Relaxed structures: PtCuPTe2

Biaxial strain was applied to PtCuPTe2 in the (100) plane. Positive strain is tensile. Indices refer to the conventional cell of the ordered crystal (Cmc21). The atoms and the rest of the lattice relaxed, so that the only stress is the imposed one.

PtCuPTe2 (Cmc21), -2% biaxial strain in the (100) plane, relaxed in r2SCAN (VASP):
{"group": "Cmc2_1", "cell": {"a": 4.06, "b": 16.99, "c": 6.127}, "sites": [["Cu", "4a", 0, 0.0489, 0.515], ["P", "4a", 0, 0.2617, 0.8928], ["Pt", "4a", 0, 0.3095, 0.5199], ["Te", "4a", 0, 0.0917, 0.1281], ["Te", "4a", 0, 0.3809, 0.1371]]}

PtCuPTe2 (Cmc21), -2% biaxial strain in the (100) plane, relaxed in PBEsol (VASP):
{"group": "Cmc2_1", "cell": {"a": 4.046, "b": 16.852, "c": 6.07}, "sites": [["Cu", "4a", 0, 0.0475, 0.517], ["P", "4a", 0, 0.2612, 0.8905], ["Pt", "4a", 0, 0.3087, 0.519], ["Te", "4a", 0, 0.0932, 0.1294], ["Te", "4a", 0, 0.3818, 0.137]]}

PtCuPTe2 (Cmc21), -1% biaxial strain in the (100) plane, relaxed in r2SCAN (VASP):
{"group": "Cmc2_1", "cell": {"a": 4.022, "b": 17.163, "c": 6.189}, "sites": [["Cu", "4a", 0, 0.049, 0.9868], ["P", "4a", 0, 0.2619, 0.6069], ["Pt", "4a", 0, 0.3097, 0.9798], ["Te", "4a", 0, 0.0907, 0.3717], ["Te", "4a", 0, 0.3795, 0.362]]}

PtCuPTe2 (Cmc21), -1% biaxial strain in the (100) plane, relaxed in PBEsol (VASP):
{"group": "Cmc2_1", "cell": {"a": 4.004, "b": 17.024, "c": 6.132}, "sites": [["Cu", "4a", 0, 0.0475, 0.9853], ["P", "4a", 0, 0.2615, 0.6092], ["Pt", "4a", 0, 0.3089, 0.9804], ["Te", "4a", 0, 0.0922, 0.3705], ["Te", "4a", 0, 0.3805, 0.3618]]}

PtCuPTe2 (Cmc21), +1% biaxial strain in the (100) plane, relaxed in r2SCAN (VASP):
{"group": "Cmc2_1", "cell": {"a": 3.952, "b": 17.51, "c": 6.314}, "sites": [["Cu", "4a", 0, 0.0488, 0.509], ["P", "4a", 0, 0.2623, 0.8947], ["Pt", "4a", 0, 0.3099, 0.5207], ["Te", "4a", 0, 0.0893, 0.1286], ["Te", "4a", 0, 0.3773, 0.1398]]}

PtCuPTe2 (Cmc21), +1% biaxial strain in the (100) plane, relaxed in PBEsol (VASP):
{"group": "Cmc2_1", "cell": {"a": 3.928, "b": 17.368, "c": 6.256}, "sites": [["Cu", "4a", 0, 0.0473, 0.9894], ["P", "4a", 0, 0.262, 0.6083], ["Pt", "4a", 0, 0.3092, 0.9796], ["Te", "4a", 0, 0.0906, 0.37], ["Te", "4a", 0, 0.3782, 0.3599]]}

PtCuPTe2 (Cmc21), +2% biaxial strain in the (100) plane, relaxed in r2SCAN (VASP):
{"group": "Cmc2_1", "cell": {"a": 3.918, "b": 17.683, "c": 6.377}, "sites": [["Cu", "4a", 0, 0.0486, 0.9933], ["P", "4a", 0, 0.2624, 0.6041], ["Pt", "4a", 0, 0.31, 0.9791], ["Te", "4a", 0, 0.0887, 0.3713], ["Te", "4a", 0, 0.3764, 0.3595]]}

PtCuPTe2 (Cmc21), +2% biaxial strain in the (100) plane, relaxed in PBEsol (VASP):
{"group": "Cmc2_1", "cell": {"a": 3.891, "b": 17.54, "c": 6.318}, "sites": [["Cu", "4a", 0, 0.0472, 0.9913], ["P", "4a", 0, 0.2622, 0.6076], ["Pt", "4a", 0, 0.3094, 0.9793], ["Te", "4a", 0, 0.0898, 0.3699], ["Te", "4a", 0, 0.3771, 0.3591]]}

PtCuPTe2 (Cmc21), +2% biaxial strain in the (100) plane, other dimensions held, relaxed in r2SCAN (VASP):
{"group": "Cmc2_1", "cell": {"a": 3.986, "b": 17.683, "c": 6.377}, "sites": [["Cu", "4a", 0, 0.0495, 0.5092], ["P", "4a", 0, 0.2619, 0.8954], ["Pt", "4a", 0, 0.3101, 0.5205], ["Te", "4a", 0, 0.0893, 0.1282], ["Te", "4a", 0, 0.3764, 0.1395]]}

PtCuPTe2 (Cmc21), +2% biaxial strain in the (100) plane, other dimensions held, relaxed in PBEsol (VASP):
{"group": "Cmc2_1", "cell": {"a": 3.965, "b": 17.54, "c": 6.318}, "sites": [["Cu", "4a", 0, 0.0482, 0.989], ["P", "4a", 0, 0.2615, 0.6079], ["Pt", "4a", 0, 0.3095, 0.9796], ["Te", "4a", 0, 0.0906, 0.3704], ["Te", "4a", 0, 0.3772, 0.3603]]}
